Relaxed surfaces of Ag (C2/m)

Miller indices refer to the conventional cell with roughly a = 46.4 Å, b = 2.9 Å, c = 9.8 Å, beta = 91.5°. A slab's termination, or an adsorbate's site, needn't be the most stable one. Unless it was free, the lattice is the bulk crystal's, which may come from another functional.

A (100) slab (Ag36), relaxed in PBEsol:
36
Lattice="2.8587 0 0 0 9.8504 0 0 0 35.3455" pbc="T T F"
Ag 0 0.184 7.222
Ag 1.429 7.615 7.244
Ag 0 1.928 9.393
Ag 1.429 4.353 9.406
Ag 0 6.757 9.475
Ag 1.429 9.287 9.509
Ag 1.429 1.083 11.79
Ag 0 3.54 11.757
Ag 1.429 5.996 11.813
Ag 0 8.458 11.815
Ag 0 0.263 14.146
Ag 1.429 2.731 14.123
Ag 0 5.18 14.145
Ag 1.429 7.648 14.163
Ag 0 1.91 16.479
Ag 1.429 4.371 16.499
Ag 0 6.828 16.505
Ag 1.429 9.296 16.497
Ag 1.429 1.106 18.84
Ag 0 3.563 18.846
Ag 0 8.487 18.849
Ag 1.429 6.023 18.867
Ag 0 0.285 21.182
Ag 1.429 2.753 21.2
Ag 0 5.203 21.223
Ag 1.429 7.671 21.2
Ag 0 1.937 23.532
Ag 1.429 9.326 23.53
Ag 1.429 4.394 23.588
Ag 0 6.85 23.556
Ag 0 8.497 25.836
Ag 1.429 1.176 25.87
Ag 0 3.581 25.939
Ag 1.429 6.006 25.953
Ag 0 0.318 28.102
Ag 1.429 7.749 28.123

A (71-2) slab (Ag180), relaxed in PBEsol:
180
Lattice="11.3895 0 0 -5.5754 24.629 0 0 0 23.8833" pbc="T T F"
Ag 1.521 2.464 7.349
Ag 10.034 2.476 7.331
Ag 0.075 4.914 7.281
Ag 2.915 4.893 7.311
Ag 5.748 4.889 7.309
Ag 8.617 4.921 7.265
Ag 4.336 7.343 7.298
Ag -1.36 7.369 7.267
Ag 1.491 7.357 7.287
Ag 7.178 7.36 7.274
Ag 0.064 9.822 7.276
Ag 2.911 9.81 7.285
Ag 5.752 9.819 7.275
Ag 8.599 9.828 7.264
Ag -1.364 12.291 7.265
Ag 1.485 12.284 7.275
Ag 4.327 12.286 7.273
Ag 7.174 12.292 7.265
Ag -2.794 14.763 7.266
Ag 0.058 14.756 7.265
Ag 2.908 14.759 7.266
Ag 5.753 14.766 7.267
Ag -1.37 17.223 7.267
Ag 1.478 17.217 7.254
Ag 4.34 17.235 7.264
Ag 7.176 17.241 7.275
Ag -2.787 19.702 7.299
Ag 0.059 19.692 7.313
Ag 2.905 19.651 7.341
Ag 5.758 19.74 7.348
Ag 0.103 0.069 7.398
Ag 4.347 2.425 7.423
Ag 7.182 2.507 7.382
Ag -1.366 22.138 7.395
Ag -4.157 22.217 7.398
Ag 2.937 0.023 7.458
Ag 9.922 0.805 9.593
Ag 8.579 3.239 9.623
Ag 1.491 5.675 9.64
Ag 7.181 5.714 9.617
Ag 10.029 5.716 9.611
Ag 2.91 8.143 9.636
Ag 0.065 8.166 9.62
Ag 5.751 8.163 9.623
Ag 8.603 8.189 9.607
Ag 1.487 10.635 9.621
Ag 4.327 10.639 9.617
Ag -1.363 10.652 9.609
Ag 7.172 10.651 9.606
Ag -2.792 13.126 9.604
Ag 0.061 13.123 9.607
Ag 2.905 13.124 9.611
Ag 5.746 13.127 9.608
Ag -1.366 15.601 9.606
Ag 1.484 15.609 9.598
Ag 4.323 15.61 9.602
Ag 7.17 15.604 9.61
Ag -2.794 18.074 9.618
Ag 0.063 18.076 9.604
Ag 2.908 18.108 9.614
Ag 5.74 18.092 9.619
Ag -4.212 20.565 9.646
Ag -1.329 20.565 9.632
Ag 1.471 20.629 9.571
Ag 4.296 20.662 9.586
Ag 5.761 23.03 9.633
Ag 1.501 0.813 9.734
Ag 0.069 3.241 9.653
Ag 2.939 3.174 9.723
Ag 5.763 3.168 9.697
Ag 4.337 5.657 9.654
Ag -2.655 23.037 9.724
Ag 8.485 1.622 11.88
Ag 7.14 4.064 11.932
Ag 10.022 4.065 11.94
Ag 8.599 6.549 11.935
Ag -1.364 9.008 11.944
Ag 7.174 9.027 11.94
Ag 0.058 11.482 11.944
Ag 2.902 11.489 11.947
Ag 5.742 11.49 11.945
Ag 8.601 11.499 11.94
Ag -1.363 13.975 11.939
Ag 1.477 13.976 11.936
Ag 4.321 13.983 11.939
Ag 7.168 13.967 11.943
Ag -2.795 16.439 11.944
Ag 0.059 16.467 11.933
Ag 2.892 16.473 11.925
Ag 5.743 16.457 11.939
Ag -4.22 18.917 11.949
Ag -1.371 18.925 11.929
Ag 1.474 18.989 11.911
Ag 4.316 18.955 11.93
Ag 5.747 21.4 11.943
Ag 0.041 21.474 11.881
Ag 2.868 21.494 11.869
Ag 4.34 23.853 11.903
Ag 0.039 1.613 11.98
Ag 1.511 3.972 12.014
Ag 4.338 3.992 12.002
Ag 0.063 6.511 11.954
Ag 2.905 6.476 11.973
Ag 5.75 6.54 11.955
Ag 1.487 8.992 11.959
Ag 4.32 8.999 11.95
Ag -2.761 21.402 11.951
Ag -4.106 23.844 12.004
Ag 8.453 0.024 14.15
Ag 7.034 2.429 14.16
Ag 8.591 4.901 14.237
Ag 1.469 17.322 14.247
Ag 0.042 19.808 14.23
Ag 2.888 19.791 14.243
Ag 4.31 22.225 14.23
Ag -1.384 22.297 14.186
Ag 1.44 22.292 14.16
Ag 0.033 0.031 14.29
Ag 10.007 2.436 14.25
Ag 0.083 4.804 14.297
Ag 2.908 4.836 14.313
Ag 5.708 4.901 14.252
Ag -1.361 7.373 14.265
Ag 1.471 7.357 14.27
Ag 4.316 7.39 14.279
Ag 7.173 7.391 14.266
Ag 0.056 9.855 14.281
Ag 2.895 9.857 14.285
Ag 5.745 9.865 14.278
Ag 8.598 9.862 14.273
Ag -1.367 12.339 14.275
Ag 1.474 12.342 14.273
Ag 4.318 12.342 14.276
Ag 7.171 12.34 14.279
Ag -2.793 14.814 14.277
Ag 0.052 14.827 14.267
Ag 2.892 14.83 14.263
Ag 5.742 14.814 14.275
Ag -1.371 17.303 14.261
Ag 4.314 17.299 14.263
Ag 7.165 17.276 14.277
Ag 5.74 19.75 14.272
Ag -2.802 19.752 14.267
Ag -4.199 22.227 14.261
Ag 7.018 0.814 16.425
Ag 9.851 0.768 16.485
Ag 8.536 3.249 16.486
Ag 5.745 3.327 16.488
Ag 10.011 5.726 16.535
Ag 1.474 5.815 16.542
Ag -2.803 22.959 16.501
Ag 0.032 23.04 16.46
Ag 2.858 23.002 16.535
Ag 4.32 5.773 16.57
Ag 7.166 5.763 16.584
Ag 0.039 8.23 16.62
Ag 2.901 8.248 16.629
Ag 5.749 8.242 16.617
Ag 8.593 8.224 16.608
Ag -1.374 10.7 16.616
Ag 1.471 10.706 16.618
Ag 4.321 10.709 16.619
Ag 7.173 10.702 16.618
Ag -2.795 13.173 16.619
Ag 0.052 13.179 16.61
Ag 2.894 13.181 16.609
Ag 5.743 13.175 16.618
Ag -1.373 15.646 16.608
Ag 4.315 15.643 16.607
Ag 7.169 15.637 16.619
Ag 1.468 15.655 16.598
Ag -2.799 18.105 16.609
Ag 0.043 18.123 16.585
Ag 2.888 18.108 16.596
Ag 5.74 18.096 16.617
Ag -4.238 20.544 16.618
Ag -1.369 20.577 16.574
Ag 1.464 20.572 16.572
Ag 4.304 20.552 16.602
Ag 5.735 22.99 16.553

A (201) slab (Ag72), relaxed in PBEsol with the first 35 atoms held:
72
Lattice="2.8587 0 0 1.4294 25.4397 0 0 0 31.7173" pbc="T T F"
Ag 1.429 4.022 11.657
Ag 2.859 1.577 11.919
Ag 2.859 24.56 12.134
Ag 1.429 22.081 12.368
Ag 2.859 19.605 12.597
Ag 1.429 17.126 12.83
Ag 2.859 14.669 13.046
Ag 1.429 12.224 13.308
Ag 2.859 9.849 13.569
Ag 1.429 7.46 13.723
Ag 2.859 5.04 13.942
Ag 1.429 2.583 14.164
Ag 2.859 0.111 14.394
Ag 2.859 23.082 14.611
Ag 1.429 20.598 14.843
Ag 2.859 18.109 15.072
Ag 1.429 15.62 15.314
Ag 2.859 13.141 15.543
Ag 1.429 6.164 16.174
Ag 2.859 3.64 16.4
Ag 1.429 1.155 16.633
Ag 1.429 24.111 16.86
Ag 2.859 21.636 17.079
Ag 1.429 19.153 17.306
Ag 2.859 16.668 17.539
Ag 1.429 14.144 17.765
Ag 2.859 7.166 18.396
Ag 1.429 4.688 18.625
Ag 2.859 2.199 18.868
Ag 2.859 25.15 19.096
Ag 1.429 22.666 19.328
Ag 2.859 20.197 19.545
Ag 1.429 17.725 19.775
Ag 2.859 15.268 19.997
Ag 1.429 12.848 20.216
Ag 1.429 1.879 7.296
Ag 1.429 24.888 7.412
Ag 2.859 22.458 7.636
Ag 1.429 20.022 7.865
Ag 2.859 17.582 8.078
Ag 1.429 15.148 8.298
Ag 2.859 12.717 8.515
Ag 1.429 10.32 8.856
Ag 2.859 3.051 9.436
Ag 1.429 0.541 9.684
Ag 1.429 23.513 9.89
Ag 2.859 21.05 10.116
Ag 1.429 18.591 10.346
Ag 2.859 16.141 10.561
Ag 1.429 13.694 10.787
Ag 2.859 11.251 11.06
Ag 1.429 8.805 11.22
Ag 2.859 6.408 11.399
Ag 2.859 10.444 20.299
Ag 1.429 8.08 20.621
Ag 2.859 5.646 20.894
Ag 1.429 3.2 21.116
Ag 2.859 0.738 21.344
Ag 2.859 23.711 21.573
Ag 1.429 21.24 21.798
Ag 2.859 18.765 22.002
Ag 1.429 16.254 22.29
Ag 2.859 13.836 22.522
Ag 1.429 11.406 22.631
Ag 2.859 9.015 22.898
Ag 1.429 6.604 23.159
Ag 2.859 4.176 23.39
Ag 1.429 1.736 23.602
Ag 1.429 24.735 23.828
Ag 2.859 22.288 24.048
Ag 1.429 19.851 24.27
Ag 2.859 17.423 24.416

A (31-2) slab (Ag180), relaxed in PBEsol:
180
Lattice="11.3895 0 0 -2.7053 23.4228 0 0 0 28.6482" pbc="T T F"
Ag 7.172 1.883 7.5
Ag 5.711 4.215 7.846
Ag 2.859 4.242 7.896
Ag 8.603 4.201 7.907
Ag 0.024 4.236 7.953
Ag 1.449 6.598 8.283
Ag 4.307 6.61 8.251
Ag 7.148 6.607 8.27
Ag 9.982 6.596 8.299
Ag 2.871 8.993 8.728
Ag 5.719 9.002 8.727
Ag 8.568 8.989 8.748
Ag 0.026 8.976 8.752
Ag 1.445 11.393 9.195
Ag 4.291 11.402 9.189
Ag 7.144 11.393 9.202
Ag 9.992 11.383 9.209
Ag 4.429 23.2 9.317
Ag 5.618 2.086 9.732
Ag 0.022 13.801 9.653
Ag 2.867 13.808 9.651
Ag 5.718 13.804 9.653
Ag 8.568 13.797 9.661
Ag 8.602 2.09 9.844
Ag -1.398 16.217 10.111
Ag 1.445 16.222 10.116
Ag 4.292 16.219 10.114
Ag 7.142 16.216 10.113
Ag 4.27 4.467 10.236
Ag 1.454 4.394 10.306
Ag 10.017 4.4 10.346
Ag 7.151 4.476 10.281
Ag 0.031 18.64 10.578
Ag 2.872 18.638 10.584
Ag 5.717 18.625 10.575
Ag 8.563 18.63 10.564
Ag 0.028 6.845 10.745
Ag 2.874 6.903 10.708
Ag 5.722 6.902 10.707
Ag 8.568 6.871 10.739
Ag 4.306 21.044 11.048
Ag -1.399 20.999 11.112
Ag 7.14 21.044 11.065
Ag 1.455 21.063 11.113
Ag 1.445 9.301 11.183
Ag 4.298 9.326 11.177
Ag 7.142 9.309 11.193
Ag 9.992 9.28 11.201
Ag 5.58 0.025 11.62
Ag 0.022 11.724 11.649
Ag 2.866 11.737 11.641
Ag 5.719 11.741 11.649
Ag 8.535 0.014 11.695
Ag 8.568 11.721 11.657
Ag 4.187 2.427 12.112
Ag -1.401 14.159 12.109
Ag 1.441 14.163 12.108
Ag 4.292 14.163 12.105
Ag 7.144 14.162 12.108
Ag 7.123 2.395 12.21
Ag 0.017 16.6 12.567
Ag 2.865 16.593 12.572
Ag 5.716 16.593 12.572
Ag 8.569 16.599 12.562
Ag 0.033 4.739 12.729
Ag 8.592 4.707 12.745
Ag 2.839 4.828 12.655
Ag 5.717 4.815 12.669
Ag 1.436 19.036 13.049
Ag 4.288 19.019 13.042
Ag 7.147 19.025 13.029
Ag 4.296 7.254 13.144
Ag -1.399 19.054 13.05
Ag 7.143 7.21 13.164
Ag 9.986 7.169 13.178
Ag 1.446 7.251 13.164
Ag 5.743 21.441 13.548
Ag 8.544 21.54 13.476
Ag -0.001 21.557 13.505
Ag 8.57 9.643 13.641
Ag 0.012 9.65 13.633
Ag 2.87 9.681 13.625
Ag 5.72 9.663 13.631
Ag 2.877 21.445 13.558
Ag 4.178 0.439 14.039
Ag 7.112 0.416 14.129
Ag 1.437 12.098 14.094
Ag 4.295 12.108 14.093
Ag 7.141 12.094 14.095
Ag 9.986 12.097 14.097
Ag 2.751 2.802 14.519
Ag 5.686 2.779 14.609
Ag 0.017 14.547 14.554
Ag 2.863 14.533 14.556
Ag 5.721 14.543 14.555
Ag 8.561 14.544 14.551
Ag -1.411 16.998 15.008
Ag 1.438 16.978 15.017
Ag 4.288 16.96 15.024
Ag 7.146 16.991 15.015
Ag 7.159 5.084 15.143
Ag 1.415 5.2 15.101
Ag 4.281 5.196 15.09
Ag 10.004 5.102 15.172
Ag 0.015 19.431 15.484
Ag 2.862 19.387 15.504
Ag 5.712 19.39 15.484
Ag 8.562 19.472 15.47
Ag 0.011 7.616 15.619
Ag 2.87 7.622 15.606
Ag 5.722 7.606 15.599
Ag 8.557 7.588 15.598
Ag -1.434 21.934 15.903
Ag 7.125 21.902 15.919
Ag 1.441 21.826 15.979
Ag 4.319 21.813 15.994
Ag 1.442 10.048 16.077
Ag 4.293 10.048 16.076
Ag 7.141 10.041 16.081
Ag 9.979 10.042 16.086
Ag 2.741 0.823 16.438
Ag 5.677 0.791 16.536
Ag 0.014 12.48 16.541
Ag 2.867 12.479 16.543
Ag 5.717 12.478 16.54
Ag 8.56 12.482 16.539
Ag 1.329 3.204 16.953
Ag 4.283 3.193 17.028
Ag -1.41 14.92 16.991
Ag 1.439 14.9 17
Ag 4.292 14.904 17.007
Ag 7.136 14.917 16.999
Ag 8.556 17.361 17.447
Ag 5.704 5.579 17.535
Ag 8.557 5.642 17.536
Ag 0.016 17.332 17.455
Ag 2.86 17.315 17.471
Ag 5.713 17.34 17.465
Ag 0.018 5.598 17.583
Ag 2.852 5.597 17.6
Ag 1.436 19.74 17.941
Ag 4.284 19.739 17.941
Ag -1.41 19.77 17.909
Ag 7.13 19.796 17.903
Ag 1.442 8.017 18.073
Ag 4.286 8.003 18.064
Ag 7.127 8.002 18.07
Ag 9.985 8.012 18.085
Ag 5.704 22.247 18.342
Ag 8.531 22.241 18.302
Ag 0.007 22.166 18.367
Ag 2.888 22.175 18.412
Ag 0.016 10.426 18.535
Ag 2.866 10.423 18.534
Ag 5.713 10.42 18.532
Ag 8.556 10.424 18.537
Ag 1.262 1.128 18.804
Ag 4.246 1.132 18.916
Ag -1.41 12.845 18.987
Ag 1.44 12.837 18.996
Ag 4.291 12.833 18.997
Ag 7.136 12.841 18.995
Ag 2.729 3.441 19.331
Ag 0.014 15.248 19.446
Ag 8.555 15.258 19.439
Ag 2.867 15.24 19.459
Ag 5.713 15.249 19.453
Ag 1.439 17.639 19.921
Ag 4.287 17.649 19.92
Ag -1.41 17.653 19.9
Ag 7.132 17.666 19.896
Ag 8.565 20.046 20.349
Ag 0.011 20.035 20.378
Ag 2.851 20.031 20.398
Ag 5.71 20.043 20.365
Ag -1.445 22.441 20.741
Ag 7.134 22.405 20.695
Ag 1.447 22.426 20.803
Ag 4.299 22.4 20.752
Ag 2.692 1.335 21.149

A (001) slab (Ag72), relaxed in PBEsol:
72
Lattice="2.8587 0 0 1.4294 23.1853 0 0 0 34.411" pbc="T T F"
Ag 2.859 3.659 7.313
Ag 1.429 12.951 7.779
Ag 1.429 5.938 7.964
Ag 2.859 15.285 8.454
Ag 2.859 8.25 8.646
Ag 1.429 17.598 9.211
Ag 1.429 10.592 9.313
Ag 1.429 3.519 9.685
Ag 2.859 19.919 9.967
Ag 2.859 12.936 10.167
Ag 2.859 5.951 10.408
Ag 1.429 22.23 10.698
Ag 1.429 15.318 10.931
Ag 1.429 8.335 11.109
Ag 1.429 1.342 11.419
Ag 2.859 17.682 11.692
Ag 2.859 10.685 11.853
Ag 2.859 3.683 12.135
Ag 1.429 20.042 12.476
Ag 1.429 13.047 12.634
Ag 1.429 6.052 12.857
Ag 2.859 22.369 13.242
Ag 2.859 15.419 13.407
Ag 2.859 8.414 13.585
Ag 2.859 1.458 13.978
Ag 1.429 17.793 14.167
Ag 1.429 10.765 14.348
Ag 1.429 3.757 14.619
Ag 2.859 20.202 14.957
Ag 2.859 13.134 15.115
Ag 2.859 6.105 15.317
Ag 1.429 15.513 15.883
Ag 1.429 8.448 16.065
Ag 2.859 17.897 16.633
Ag 2.859 10.815 16.825
Ag 2.859 3.726 17.025
Ag 1.429 20.274 17.386
Ag 1.429 13.184 17.586
Ag 1.429 6.103 17.778
Ag 2.859 15.552 18.346
Ag 2.859 8.487 18.528
Ag 1.429 17.894 19.094
Ag 1.429 10.866 19.297
Ag 1.429 3.797 19.454
Ag 2.859 20.243 19.792
Ag 2.859 13.234 20.063
Ag 2.859 6.207 20.244
Ag 1.429 22.541 20.434
Ag 1.429 15.586 20.826
Ag 1.429 8.581 21.004
Ag 1.429 1.631 21.169
Ag 2.859 17.948 21.554
Ag 2.859 10.953 21.778
Ag 2.859 3.958 21.935
Ag 1.429 20.317 22.276
Ag 1.429 13.315 22.558
Ag 1.429 6.318 22.719
Ag 2.859 22.657 22.992
Ag 2.859 15.665 23.302
Ag 2.859 8.682 23.48
Ag 2.859 1.77 23.713
Ag 1.429 18.049 24.003
Ag 1.429 11.063 24.244
Ag 1.429 4.081 24.444
Ag 2.859 20.481 24.726
Ag 2.859 13.408 25.098
Ag 2.859 6.402 25.2
Ag 1.429 15.75 25.765
Ag 1.429 8.715 25.957
Ag 2.859 18.062 26.447
Ag 2.859 11.049 26.632
Ag 1.429 20.341 27.098

A (403) slab (Ag144), relaxed in PBEsol with the first 50 atoms held:
144
Lattice="2.8587 0 0 1.4294 72.8128 0 0 0 26.8526" pbc="T T F"
Ag 2.859 38.834 11.196
Ag 1.429 41.327 11.271
Ag 2.859 43.826 11.351
Ag 1.429 46.326 11.418
Ag 2.859 48.813 11.495
Ag 1.429 55.815 11.729
Ag 2.859 58.348 11.816
Ag 1.429 60.843 11.891
Ag 2.859 63.335 11.972
Ag 1.429 65.818 12.059
Ag 2.859 68.311 12.14
Ag 1.429 70.806 12.216
Ag 1.429 0.526 12.303
Ag 2.859 7.527 12.536
Ag 1.429 10.015 12.614
Ag 2.859 12.515 12.681
Ag 1.429 15.013 12.761
Ag 2.859 17.507 12.836
Ag 1.429 19.984 12.926
Ag 2.859 22.465 13.002
Ag 1.429 24.931 13.085
Ag 2.859 27.36 13.166
Ag 1.429 29.749 13.307
Ag 2.859 32.138 13.341
Ag 1.429 34.597 13.382
Ag 2.859 37.062 13.471
Ag 1.429 39.551 13.545
Ag 2.859 42.036 13.623
Ag 1.429 44.525 13.696
Ag 2.859 46.99 13.786
Ag 1.429 49.448 13.826
Ag 2.859 51.837 13.86
Ag 1.429 54.227 14.002
Ag 2.859 56.656 14.083
Ag 1.429 59.122 14.165
Ag 2.859 61.602 14.242
Ag 1.429 64.08 14.331
Ag 2.859 66.573 14.407
Ag 1.429 69.071 14.487
Ag 2.859 1.246 14.631
Ag 2.859 71.572 14.553
Ag 1.429 8.248 14.865
Ag 2.859 10.781 14.951
Ag 1.429 13.276 15.027
Ag 2.859 15.768 15.108
Ag 1.429 18.251 15.195
Ag 2.859 20.744 15.276
Ag 1.429 23.239 15.351
Ag 2.859 25.771 15.438
Ag 1.429 32.773 15.672
Ag 1.429 59.509 7.257
Ag 2.859 61.935 7.254
Ag 1.429 64.375 7.344
Ag 2.859 66.831 7.425
Ag 1.429 69.293 7.506
Ag 2.859 71.758 7.602
Ag 2.859 1.405 7.705
Ag 1.429 3.838 7.873
Ag 2.859 6.246 7.851
Ag 1.429 8.671 7.872
Ag 2.859 11.105 7.944
Ag 1.429 13.548 8.041
Ag 2.859 15.999 8.116
Ag 1.429 18.452 8.197
Ag 2.859 20.901 8.276
Ag 1.429 23.328 8.432
Ag 1.429 33.228 8.648
Ag 2.859 30.807 8.693
Ag 2.859 35.667 8.737
Ag 1.429 38.117 8.823
Ag 2.859 40.57 8.913
Ag 1.429 43.03 8.993
Ag 2.859 45.481 9.047
Ag 1.429 47.923 9.212
Ag 2.859 55.286 9.416
Ag 1.429 57.657 9.395
Ag 2.859 60.107 9.562
Ag 1.429 62.601 9.621
Ag 2.859 65.083 9.7
Ag 1.429 67.564 9.784
Ag 2.859 70.04 9.864
Ag 1.429 72.524 9.968
Ag 1.429 2.167 10.121
Ag 1.429 6.921 10.215
Ag 2.859 9.354 10.242
Ag 2.859 4.553 10.298
Ag 1.429 11.798 10.326
Ag 2.859 14.266 10.403
Ag 1.429 16.74 10.483
Ag 2.859 19.217 10.559
Ag 1.429 21.69 10.665
Ag 2.859 24.197 10.69
Ag 1.429 26.603 10.745
Ag 2.859 29.004 10.843
Ag 1.429 31.451 10.994
Ag 2.859 33.911 11.023
Ag 1.429 36.37 11.103
Ag 2.859 35.323 15.716
Ag 1.429 37.811 15.824
Ag 2.859 40.289 15.902
Ag 1.429 42.761 15.979
Ag 2.859 45.223 16.065
Ag 1.429 47.68 16.144
Ag 2.859 50.139 16.174
Ag 1.429 52.585 16.323
Ag 2.859 54.984 16.422
Ag 1.429 57.39 16.476
Ag 2.859 59.897 16.505
Ag 1.429 62.369 16.607
Ag 2.859 64.843 16.683
Ag 1.429 67.314 16.761
Ag 2.859 69.78 16.839
Ag 2.859 4.216 16.85
Ag 1.429 72.227 16.925
Ag 1.429 1.849 16.956
Ag 1.429 6.603 17.035
Ag 2.859 9.067 17.188
Ag 1.429 11.582 17.279
Ag 2.859 14.076 17.445
Ag 1.429 16.529 17.473
Ag 2.859 18.976 17.557
Ag 1.429 21.416 17.639
Ag 2.859 23.824 17.718
Ag 1.429 26.192 17.774
Ag 2.859 33.707 17.92
Ag 1.429 36.136 18.107
Ag 2.859 38.584 18.188
Ag 1.429 41.037 18.269
Ag 2.859 43.486 18.351
Ag 1.429 45.931 18.432
Ag 2.859 48.368 18.52
Ag 1.429 50.788 18.476
Ag 2.859 58.259 18.735
Ag 1.429 60.685 18.892
Ag 2.859 63.131 18.969
Ag 1.429 65.578 19.046
Ag 2.859 68.027 19.122
Ag 1.429 70.468 19.216
Ag 1.429 0.092 19.293
Ag 2.859 2.518 19.319
Ag 1.429 4.918 19.278
Ag 2.859 7.348 19.445
Ag 1.429 9.789 19.558
Ag 2.859 12.219 19.579

A (31-2) slab (Ag180), relaxed in PBEsol:
180
Lattice="11.3895 0 0 -2.7053 23.4228 0 0 0 26.2018" pbc="T T F"
Ag -1.393 13.542 7.312
Ag 1.458 13.556 7.308
Ag 4.3 13.565 7.306
Ag 7.148 13.553 7.312
Ag 7.311 1.819 7.475
Ag 10.135 1.904 7.726
Ag 0.033 15.942 7.733
Ag 5.724 15.945 7.741
Ag 8.577 15.937 7.739
Ag 2.877 15.953 7.736
Ag 0.093 4.25 7.785
Ag 2.903 4.211 7.791
Ag 5.754 4.153 7.763
Ag 8.626 4.221 7.773
Ag 1.488 6.591 8.182
Ag 4.336 6.575 8.159
Ag 7.169 6.573 8.176
Ag 10.013 6.596 8.184
Ag -1.389 18.325 8.219
Ag 1.462 18.341 8.231
Ag 4.3 18.339 8.242
Ag 7.152 18.319 8.231
Ag 0.048 8.962 8.648
Ag 2.895 8.976 8.63
Ag 5.738 8.97 8.634
Ag 8.583 8.968 8.644
Ag 5.738 20.705 8.722
Ag 0.032 20.689 8.787
Ag 2.876 20.744 8.794
Ag 8.588 20.714 8.752
Ag 1.461 11.372 9.078
Ag 4.305 11.378 9.072
Ag 7.158 11.37 9.085
Ag 10.004 11.361 9.087
Ag 4.351 23.105 9.233
Ag 7.165 23.068 9.242
Ag 5.627 2.066 9.663
Ag 0.03 13.797 9.691
Ag 2.875 13.802 9.69
Ag 5.725 13.796 9.692
Ag 8.577 13.789 9.694
Ag 8.568 2.051 9.915
Ag 4.285 4.466 10.148
Ag 1.48 4.4 10.189
Ag 10.053 4.378 10.205
Ag 7.162 4.464 10.194
Ag 7.151 16.239 10.202
Ag -1.391 16.254 10.194
Ag 1.448 16.258 10.195
Ag 4.295 16.25 10.202
Ag 0.047 6.841 10.631
Ag 2.891 6.913 10.616
Ag 5.736 6.9 10.618
Ag 8.593 6.859 10.623
Ag 0.032 18.708 10.705
Ag 2.863 18.686 10.71
Ag 5.725 18.66 10.697
Ag 8.58 18.672 10.69
Ag 1.454 9.319 11.088
Ag 4.311 9.346 11.082
Ag 7.16 9.315 11.088
Ag 10.006 9.296 11.096
Ag 4.319 21.092 11.195
Ag 7.188 21.103 11.187
Ag -1.404 21.181 11.166
Ag 1.421 21.209 11.186
Ag 5.63 0.081 11.632
Ag 0.029 11.735 11.599
Ag 2.873 11.745 11.597
Ag 5.732 11.746 11.602
Ag 8.578 11.726 11.609
Ag 8.568 0.051 11.777
Ag 4.175 2.435 12.043
Ag -1.398 14.181 12.135
Ag 1.445 14.186 12.133
Ag 4.294 14.174 12.134
Ag 7.153 14.174 12.139
Ag 7.103 2.418 12.209
Ag 0.047 4.746 12.611
Ag 8.613 4.718 12.609
Ag 2.842 4.844 12.564
Ag 5.71 4.828 12.589
Ag 0.017 16.638 12.647
Ag 2.862 16.614 12.66
Ag 5.719 16.595 12.659
Ag 8.573 16.624 12.656
Ag 7.159 7.215 13.053
Ag 9.998 7.185 13.065
Ag 1.45 7.256 13.067
Ag 4.3 7.27 13.053
Ag 4.293 19.014 13.148
Ag 7.143 19.028 13.135
Ag -1.404 19.098 13.137
Ag 1.434 19.068 13.149
Ag 0.02 9.66 13.546
Ag 2.874 9.689 13.543
Ag 5.731 9.67 13.542
Ag 8.576 9.646 13.555
Ag 5.751 21.44 13.638
Ag 2.883 21.456 13.613
Ag 8.547 21.537 13.59
Ag -0.02 21.566 13.593
Ag 4.195 0.442 13.992
Ag -1.398 12.102 14.067
Ag 1.441 12.11 14.062
Ag 4.3 12.11 14.068
Ag 7.148 12.098 14.069
Ag 7.123 0.426 14.159
Ag 2.73 2.81 14.425
Ag 5.669 2.78 14.57
Ag 2.861 14.538 14.6
Ag 5.72 14.539 14.605
Ag 8.564 14.548 14.603
Ag 0.016 14.558 14.593
Ag 7.172 5.075 15.016
Ag 9.997 5.103 15.036
Ag 1.405 5.18 15.015
Ag 4.274 5.192 15.006
Ag 4.283 16.938 15.12
Ag -1.412 16.988 15.106
Ag 1.434 16.969 15.113
Ag 7.139 16.964 15.114
Ag 0.013 7.612 15.512
Ag 2.868 7.623 15.505
Ag 5.73 7.598 15.491
Ag 8.561 7.576 15.497
Ag 0.001 19.424 15.579
Ag 2.857 19.384 15.584
Ag 5.702 19.371 15.586
Ag 8.547 19.443 15.571
Ag 1.442 10.045 16
Ag 4.298 10.033 15.999
Ag 7.146 10.026 16.007
Ag 9.984 10.029 16.007
Ag 1.431 21.82 16.008
Ag -1.459 21.906 15.997
Ag 7.114 21.884 16.012
Ag 4.308 21.818 16.054
Ag 2.731 0.81 16.286
Ag 5.671 0.794 16.538
Ag 0.016 12.495 16.508
Ag 2.868 12.488 16.51
Ag 5.718 12.481 16.512
Ag 8.563 12.487 16.511
Ag 1.428 3.216 16.96
Ag 4.242 3.178 16.969
Ag -1.411 14.923 17.115
Ag 1.435 14.914 17.117
Ag 4.288 14.905 17.13
Ag 7.132 14.912 17.123
Ag 5.718 5.54 17.408
Ag 0.005 5.57 17.449
Ag 8.561 5.594 17.415
Ag 2.855 5.578 17.48
Ag 0.01 17.316 17.558
Ag 2.855 17.314 17.568
Ag 5.698 17.308 17.572
Ag 8.545 17.322 17.554
Ag 4.293 7.945 17.96
Ag 7.131 7.943 17.97
Ag 1.441 7.964 17.971
Ag 9.982 7.959 17.983
Ag -1.42 19.688 18.018
Ag 1.424 19.711 18.025
Ag 4.257 19.709 18.043
Ag 7.105 19.693 18.02
Ag 8.5 22.034 18.417
Ag -0.033 22.063 18.428
Ag 2.84 22.131 18.439
Ag 5.69 22.073 18.411
Ag 1.164 0.957 18.476
Ag 0.016 10.347 18.463
Ag 2.869 10.338 18.46
Ag 5.716 10.331 18.466
Ag 8.56 10.342 18.469
Ag 3.987 1.042 18.727
Ag -1.404 12.742 18.89
Ag 1.445 12.73 18.89
Ag 4.293 12.719 18.896
Ag 7.135 12.728 18.893
